Relaxed point defects in TlYTe2 (R-3m)

Each is one defect in a periodic cell, named by the atoms that it adds and removes. Nearby atoms may have rearranged, and its site needn't be the most stable one. Unless it was free, the lattice is the bulk crystal's, which may come from another functional.

Y in place of one Te atom (Te23Tl12Y13, charge -3), relaxed in r2SCAN+rVV10:
48
Lattice="-8.828 2.5484 -8.0864 -2.207 -8.9195 -8.0864 -11.035 1.2742 8.0864" pbc="T T T"
Y -11.041 -3.966 -12.19
Te -6.553 -6.513 -10.458
Te -13.23 -2.58 -10.408
Te -8.874 -2.576 -10.389
Tl -11.01 -6.44 -10.285
Y -11.046 -3.849 -8.676
Tl -13.414 -5.732 -8.386
Tl -8.63 -5.768 -8.267
Tl -6.669 -1.432 -8.051
Tl -15.415 -1.309 -8.08
Tl -17.577 -5.163 -8.026
Tl -4.486 -5.24 -8.02
Tl -8.867 2.451 -8.006
Tl -11.054 -0.719 -7.908
Te -4.472 -7.776 -5.797
Te -19.81 -3.909 -5.819
Te -6.627 -3.935 -5.751
Te -8.796 -0.124 -5.764
Te -8.871 -7.804 -5.699
Te -11.025 -3.972 -5.685
Te -15.432 -3.859 -5.748
Te -13.277 -0.099 -5.669
Y -15.396 -6.464 -4.134
Y -4.42 -2.579 -4.094
Y -11.033 -6.518 -3.956
Y -6.634 -6.474 -4.039
Y -17.662 -2.615 -4.046
Y -13.234 -2.637 -3.96
Y -8.774 -2.629 -3.973
Y -15.535 1.122 -3.993
Y -6.685 1.238 -3.977
Y -10.924 1.21 -3.904
Te -2.219 -1.325 -2.38
Te -11.002 -1.402 -2.258
Te -6.598 -1.349 -2.267
Te -13.32 2.408 -2.34
Te -13.253 -5.217 -2.248
Te -8.799 -5.199 -2.245
Te -15.466 -1.402 -2.209
Te -17.699 2.426 -2.215
Tl -10.994 -3.867 0.007
Tl -13.142 -0.1 0.082
Tl -4.441 -0.1 0.061
Te -13.258 -2.635 2.233
Te -15.485 1.215 2.25
Te -8.847 -2.63 2.285
Te -10.946 1.177 2.299
Y -11.062 -1.359 4.001

Y in place of one Te atom (Te23Tl12Y13, charge +2, atomic moments summing to 0.6 μB), relaxed in r2SCAN+rVV10:
48
Lattice="-8.828 2.5484 -8.0864 -2.207 -8.9195 -8.0864 -11.035 1.2742 8.0864" pbc="T T T"
Y -11.052 -3.814 -12.352
Te -6.584 -6.445 -10.438
Te -8.844 -2.655 -10.412
Te -13.233 -2.62 -10.436
Y -11.052 -3.951 -8.846
Tl -13.651 -5.529 -8.051
Tl -8.434 -5.524 -8.056
Tl -17.686 -5.125 -8.131
Tl -6.621 -1.325 -8.092
Tl -11.011 -0.836 -7.958
Te -8.834 -7.764 -5.811
Te -4.43 -7.751 -5.821
Te -19.854 -3.906 -5.827
Te -15.422 -3.869 -5.832
Te -11.017 -3.866 -5.826
Te -6.611 -3.877 -5.809
Te -13.293 -0.071 -5.81
Te -8.811 0.019 -5.74
Y -11.022 -6.458 -4.068
Y -15.39 -6.424 -4.091
Y -6.646 -6.441 -4.101
Y -17.648 -2.612 -4.111
Y -4.403 -2.573 -4.086
Y -11.148 1.183 -4.122
Y -6.499 1.198 -4.126
Y -13.258 -2.607 -4.031
Y -8.782 -2.57 -4.041
Y -15.534 1.169 -4.046
Te -8.826 -5.151 -2.354
Te -2.191 -1.327 -2.355
Te -13.277 2.475 -2.357
Te -13.215 -5.153 -2.331
Te -15.476 -1.362 -2.296
Te -11.008 -1.288 -2.326
Te -6.609 -1.274 -2.323
Te -17.686 2.477 -2.304
Tl -8.829 0.515 -0.341
Tl -13.239 -0.095 -0.101
Tl -15.417 -3.896 -0.02
Tl -10.993 -3.841 -0.041
Tl -6.704 -3.849 -0.047
Tl -4.396 -0.074 -0.033
Te -13.236 -2.55 2.211
Te -15.413 1.234 2.23
Te -8.846 -2.603 2.253
Te -11.007 1.171 2.256
Y -11.032 -1.349 3.997
Tl -11.011 1.266 8.046

Y in place of one Te atom (Te23Tl12Y13, charge +4, atomic moments summing to 0.4 μB), relaxed in r2SCAN+rVV10:
48
Lattice="-8.828 2.5484 -8.0864 -2.207 -8.9195 -8.0864 -11.035 1.2742 8.0864" pbc="T T T"
Y -11.002 -3.659 -12.256
Te -6.642 -6.355 -10.432
Te -8.824 -2.574 -10.431
Te -13.154 -2.519 -10.396
Tl -17.667 -5.038 -8.124
Tl -10.924 -1.171 -8.149
Tl -8.803 -5.085 -8.031
Tl -13.082 -4.601 -7.9
Te -15.406 -3.801 -5.861
Te -6.555 -3.785 -5.861
Te -13.306 -0.038 -5.913
Te -8.712 -7.639 -5.782
Te -4.314 -7.613 -5.796
Te -19.879 -3.831 -5.782
Te -10.968 -3.731 -5.788
Te -8.749 0.068 -5.798
Y -11.132 1.217 -4.367
Y -6.463 1.22 -4.171
Y -10.948 -6.322 -4.056
Y -6.517 -6.28 -4.091
Y -17.67 -2.555 -4.098
Y -13.253 -2.549 -4.083
Y -8.7 -2.506 -4.09
Y -4.345 -2.509 -4.052
Y -15.455 1.262 -4.081
Y -15.412 -6.317 -4.042
Te -8.764 -5.063 -2.366
Te -10.967 -1.2 -2.356
Te -13.144 2.57 -2.359
Te -13.191 -5.066 -2.342
Te -15.462 -1.284 -2.321
Te -6.551 -1.212 -2.31
Te -2.134 -1.231 -2.349
Te -17.603 2.579 -2.34
Y -11.009 1.292 -0.732
Tl -13.183 -7.612 -0.08
Tl -15.441 -3.888 -0.068
Tl -6.642 -3.831 -0.1
Tl -17.708 0.04 -0.071
Tl -4.268 0.045 -0.062
Tl -10.988 -3.864 -0.038
Tl -13.656 -0.244 -0.024
Tl -8.315 -0.088 0.184
Te -13.189 -2.486 2.215
Te -8.787 -2.514 2.223
Te -15.369 1.285 2.211
Te -10.988 1.306 2.25
Y -10.97 -1.266 4.044

Y in place of one Te atom (Te23Tl12Y13, charge -2, atomic moments summing to 0.6 μB), relaxed in r2SCAN+rVV10:
48
Lattice="-8.828 2.5484 -8.0864 -2.207 -8.9195 -8.0864 -11.035 1.2742 8.0864" pbc="T T T"
Y -11.043 -3.977 -12.221
Te -6.545 -6.501 -10.438
Te -13.249 -2.582 -10.414
Te -8.845 -2.58 -10.395
Tl -11.019 -6.468 -10.292
Y -11.048 -3.888 -8.757
Tl -13.436 -5.74 -8.351
Tl -8.63 -5.756 -8.269
Tl -15.447 -1.317 -8.077
Tl -17.579 -5.174 -8.046
Tl -4.457 -5.219 -8.031
Tl -6.63 -1.41 -8.046
Tl -8.821 2.487 -8.046
Tl -11.04 -0.811 -7.909
Te -4.473 -7.779 -5.821
Te -19.808 -3.916 -5.823
Te -15.434 -3.881 -5.758
Te -6.618 -3.926 -5.757
Te -8.796 -0.108 -5.792
Te -8.861 -7.788 -5.737
Te -11.022 -3.955 -5.729
Te -13.255 -0.086 -5.717
Y -15.399 -6.463 -4.109
Y -6.636 -6.481 -4.06
Y -17.648 -2.627 -4.063
Y -4.428 -2.577 -4.083
Y -11.038 -6.512 -3.993
Y -13.231 -2.628 -3.988
Y -8.781 -2.625 -3.987
Y -15.519 1.137 -4.031
Y -6.68 1.234 -3.968
Y -10.927 1.208 -3.922
Te -13.239 -5.204 -2.273
Te -8.811 -5.203 -2.279
Te -15.461 -1.387 -2.251
Te -11.009 -1.403 -2.277
Te -6.62 -1.36 -2.272
Te -2.215 -1.335 -2.333
Te -13.318 2.404 -2.35
Te -17.689 2.432 -2.25
Tl -10.993 -3.867 -0.006
Tl -13.178 -0.119 0.041
Tl -4.492 -0.102 0.028
Te -13.253 -2.621 2.249
Te -8.85 -2.636 2.29
Te -15.473 1.216 2.27
Te -10.975 1.167 2.294
Y -11.057 -1.359 4.007

Tl in place of one Te atom (Te23Tl13Y12, charge +3), relaxed in r2SCAN+rVV10:
48
Lattice="-8.828 2.5484 -8.0864 -2.207 -8.9195 -8.0864 -11.035 1.2742 8.0864" pbc="T T T"
Y -10.953 -3.545 -12.396
Te -6.679 -6.391 -10.369
Te -13.142 -2.646 -10.401
Te -8.878 -2.605 -10.392
Tl -12.176 -5.737 -10.196
Tl -17.647 -5.089 -8.098
Tl -10.98 -1.284 -8.072
Tl -6.632 -1.286 -8.09
Tl -8.799 -5.09 -7.934
Tl -13.3 -5.011 -7.49
Te -13.374 -0.129 -5.904
Te -8.803 -7.669 -5.78
Te -19.86 -3.871 -5.755
Te -6.618 -3.83 -5.804
Te -4.313 -7.713 -5.699
Te -15.458 -3.837 -5.744
Te -11.011 -3.81 -5.724
Te -8.788 0.044 -5.702
Y -11.266 1.051 -4.298
Y -6.408 1.151 -4.167
Y -6.604 -6.372 -4.079
Y -15.471 1.238 -4.055
Y -15.417 -6.4 -3.964
Y -10.999 -6.394 -4.002
Y -17.682 -2.552 -4.001
Y -13.25 -2.585 -3.96
Y -4.383 -2.559 -4.037
Y -8.773 -2.538 -3.996
Te -8.797 -5.122 -2.307
Te -15.459 -1.283 -2.253
Te -6.565 -1.257 -2.276
Te -2.193 -1.317 -2.267
Te -10.993 -1.221 -2.297
Te -17.606 2.514 -2.261
Te -13.127 2.541 -2.324
Te -13.225 -5.123 -2.249
Tl -6.688 -3.893 -0.068
Tl -13.173 0.044 -0.122
Tl -15.448 -3.849 -0.025
Tl -11.001 -3.847 -0.047
Tl -4.365 0.017 -0.002
Tl -19.833 3.785 -0.006
Tl -8.807 -0.021 0.139
Te -13.197 -2.389 2.172
Te -15.343 1.226 2.233
Te -8.822 -2.552 2.267
Te -11.02 1.264 2.333
Y -10.993 -1.262 4.085

Tl in place of one Te atom (Te23Tl13Y12, charge -3), relaxed in r2SCAN+rVV10:
48
Lattice="-8.828 2.5484 -8.0864 -2.207 -8.9195 -8.0864 -11.035 1.2742 8.0864" pbc="T T T"
Tl -11.03 -6.365 -16.13
Y -11.032 -3.91 -12.039
Tl -11.04 -6.377 -10.359
Te -6.569 -6.396 -10.385
Te -13.261 -2.497 -10.39
Te -8.825 -2.493 -10.381
Tl -13.085 -5.19 -8.431
Tl -9.006 -5.205 -8.408
Tl -17.6 -5.067 -8.055
Tl -4.459 -5.093 -8.062
Tl -15.428 -1.264 -8.052
Tl -11.037 -1.344 -8.062
Tl -6.646 -1.318 -8.059
Te -8.842 -7.633 -5.776
Te -4.435 -7.634 -5.806
Te -19.834 -3.804 -5.793
Te -15.46 -3.82 -5.754
Te -11.033 -3.838 -5.782
Te -6.615 -3.82 -5.774
Te -13.229 0.01 -5.798
Te -8.832 -0.025 -5.809
Y -15.441 -6.378 -4.055
Y -13.241 -2.546 -4.065
Y -8.826 -2.541 -4.051
Y -4.395 -2.538 -4.089
Y -15.449 1.277 -4.063
Y -11.044 -6.374 -4.039
Y -6.614 -6.374 -4.049
Y -17.653 -2.546 -4.017
Y -6.695 1.319 -3.957
Y -10.96 1.318 -3.948
Te -13.237 -5.098 -2.278
Te -8.823 -5.093 -2.296
Te -15.433 -1.261 -2.274
Te -11.076 -1.315 -2.314
Te -6.584 -1.316 -2.305
Te -2.21 -1.272 -2.281
Te -13.298 2.533 -2.309
Te -17.657 2.557 -2.274
Tl -8.833 0.175 -0.345
Tl -10.983 -3.787 0.029
Tl -4.481 0.042 0.028
Tl -13.197 0.025 0.076
Te -13.222 -2.562 2.284
Te -8.83 -2.563 2.332
Te -15.452 1.296 2.282
Te -11.006 1.287 2.305
Y -11.036 -1.266 4.036

Te in place of one Y atom (Te47Tl23Y22, charge +1), relaxed in r2SCAN+rVV10:
92
Lattice="-13.242 2.5484 -8.0864 -11.035 -11.4679 0 -13.242 5.0969 8.0864" pbc="T T T"
Tl -24.268 -8.901 -8.057
Te -26.48 -7.642 -5.784
Te -22.068 -7.641 -5.786
Te -24.269 -3.812 -5.774
Te -19.871 -3.816 -5.779
Te -15.455 -3.821 -5.782
Te -17.658 0 -5.787
Te -13.242 -0.001 -5.791
Y -28.686 -6.374 -4.057
Y -15.452 -6.367 -4.063
Y -17.659 -10.19 -4.042
Y -24.272 -6.37 -4.044
Y -19.858 -6.368 -4.047
Y -26.485 -2.556 -4.039
Y -22.064 -2.553 -4.023
Y -17.659 -2.549 -4.042
Y -13.243 -2.548 -4.042
Y -19.857 1.272 -4.046
Y -15.444 1.274 -4.045
Y -11.037 1.278 -4.043
Te -19.857 -8.916 -2.302
Te -15.444 -8.911 -2.303
Te -30.898 -5.095 -2.304
Te -26.486 -5.105 -2.305
Te -22.061 -5.1 -2.303
Te -17.645 -5.101 -2.31
Te -13.247 -5.107 -2.311
Te -28.684 -1.279 -2.282
Te -19.848 -1.261 -2.279
Te -15.449 -1.274 -2.301
Te -11.037 -1.274 -2.302
Te -22.059 2.552 -2.311
Te -17.656 2.555 -2.308
Te -13.239 2.55 -2.297
Te -24.292 -1.294 -2.236
Te -6.629 -1.243 -2.237
Tl -22.053 -7.639 -0.033
Tl -17.652 -7.628 -0.01
Tl -13.229 -7.635 0.005
Tl -8.83 -7.636 0.004
Tl -24.264 -3.876 -0.012
Tl -33.123 -3.836 0.018
Tl -28.691 -3.839 -0.001
Tl -19.859 -3.828 -0.009
Tl -15.445 -3.83 -0.005
Tl -11.047 -3.832 -0.006
Tl -6.621 -3.839 0.009
Tl -30.902 0.004 0.01
Tl -22.065 0.018 0.002
Tl -17.634 0.014 -0.019
Tl -13.248 -0.018 -0.028
Tl -8.884 0.018 -0.007
Tl -4.358 -0.015 0.007
Tl -26.492 0.054 0.012
Tl -28.703 3.814 0.035
Tl -24.258 3.818 0.032
Tl -19.865 3.825 -0.001
Tl -15.467 3.828 -0.032
Te -26.464 -2.529 2.238
Te -6.611 1.244 2.235
Te -24.283 -6.415 2.332
Te -19.857 -6.366 2.298
Te -15.446 -6.371 2.298
Te -30.911 -2.56 2.277
Te -13.241 -2.555 2.313
Te -8.831 -2.556 2.302
Te -22.075 -2.542 2.282
Te -17.66 -2.537 2.293
Te -24.27 1.282 2.308
Te -19.862 1.273 2.303
Te -11.073 1.289 2.339
Te -22.069 5.092 2.308
Te -17.667 5.09 2.31
Te -15.423 1.298 2.351
Y -26.507 -5.058 4.036
Y -22.05 -5.056 4.037
Y -17.648 -5.096 4.035
Y -24.273 -1.267 4.041
Y -11.011 -1.315 4.05
Te -13.241 2.549 4.045
Y -8.777 2.548 4.027
Y -19.868 -1.274 4.051
Y -15.468 -1.314 4.05
Y -17.705 2.547 4.059
Y -22.074 2.553 4.057
Te -15.412 3.806 5.75
Te -11.055 3.801 5.736
Te -24.277 -3.818 5.777
Te -19.857 -3.833 5.793
Te -22.07 0.002 5.787
Te -17.66 -0.006 5.79
Te -13.235 0.045 5.754

Y in place of one Tl atom (Te46Tl22Y24, charge +2), relaxed in r2SCAN+rVV10:
92
Lattice="-13.242 2.5484 -8.0864 -11.035 -11.4679 0 -13.242 5.0969 8.0864" pbc="T T T"
Te -26.394 -7.693 -6.054
Te -22.158 -7.701 -6.044
Te -13.235 0.108 -6.045
Te -24.269 -3.788 -5.824
Te -19.848 -3.802 -5.795
Te -15.452 -3.842 -5.787
Te -17.67 -0.006 -5.803
Y -28.688 -6.363 -4.119
Y -24.268 -6.363 -4.139
Y -19.856 -6.364 -4.111
Y -26.479 -2.539 -4.069
Y -13.245 -2.54 -4.107
Y -15.439 1.282 -4.131
Y -11.029 1.277 -4.135
Y -15.446 -6.377 -4.023
Y -22.066 -2.54 -4.05
Y -17.647 -2.54 -4.044
Y -19.854 1.263 -4.045
Y -6.621 1.275 -4.043
Te -19.918 -8.901 -2.375
Te -26.463 -5.142 -2.389
Te -22.083 -5.142 -2.377
Te -15.403 -1.225 -2.373
Te -11.069 -1.231 -2.378
Te -17.587 2.565 -2.383
Te -13.233 2.557 -2.405
Te -15.48 -8.905 -2.261
Te -30.832 -5.112 -2.32
Te -17.696 -5.107 -2.321
Te -13.247 -5.033 -2.319
Te -28.686 -1.291 -2.304
Te -24.273 -1.297 -2.289
Te -19.843 -1.277 -2.287
Te -6.655 -1.267 -2.287
Te -22.043 2.524 -2.268
Tl -22.104 -7.642 0.004
Tl -17.725 -7.625 0.005
Tl -13.307 -7.5 -0.004
Tl -8.754 -7.518 0
Tl -24.28 -3.861 -0.002
Tl -32.947 -3.827 -0.012
Tl -28.628 -3.841 0.001
Tl -19.901 -3.84 0.006
Tl -15.472 -3.776 -0.02
Tl -11.037 -3.77 -0.009
Tl -6.634 -3.812 0.005
Tl -30.886 -0.009 -0.005
Tl -26.484 -0.049 0.01
Tl -22.047 -0.045 0.02
Tl -17.618 0.02 -0.005
Tl -13.239 0.041 0.002
Tl -8.891 0.02 0
Tl -4.572 0.006 0.012
Y 0 0.001 0
Tl -28.766 3.698 0.002
Tl -24.212 3.679 0.005
Tl -19.794 3.805 -0.004
Tl -15.415 3.822 -0.003
Te -15.476 -6.345 2.269
Te -30.864 -2.555 2.287
Te -17.676 -2.543 2.287
Te -13.248 -2.524 2.29
Te -8.834 -2.53 2.305
Te -24.273 1.211 2.32
Te -19.823 1.286 2.321
Te -6.687 1.292 2.32
Te -22.039 5.085 2.261
Te -24.287 -6.377 2.406
Te -19.931 -6.386 2.383
Te -26.45 -2.589 2.379
Te -22.117 -2.597 2.373
Te -15.436 1.321 2.377
Te -11.055 1.322 2.39
Te -17.601 5.082 2.375
Y -17.666 -5.083 4.046
Y -19.873 -1.281 4.045
Y -22.073 2.556 4.023
Y -26.49 -5.097 4.136
Y -22.08 -5.103 4.131
Y -24.274 -1.281 4.108
Y -15.453 -1.28 4.051
Y -11.04 -1.282 4.07
Y -17.663 2.543 4.111
Y -13.251 2.543 4.139
Y -8.83 2.542 4.119
Te -19.851 -3.815 5.804
Te -22.067 0.021 5.787
Te -17.672 -0.019 5.796
Te -13.251 -0.032 5.825
Te -24.284 -3.929 6.046
Te -15.361 3.881 6.044
Te -11.125 3.873 6.054
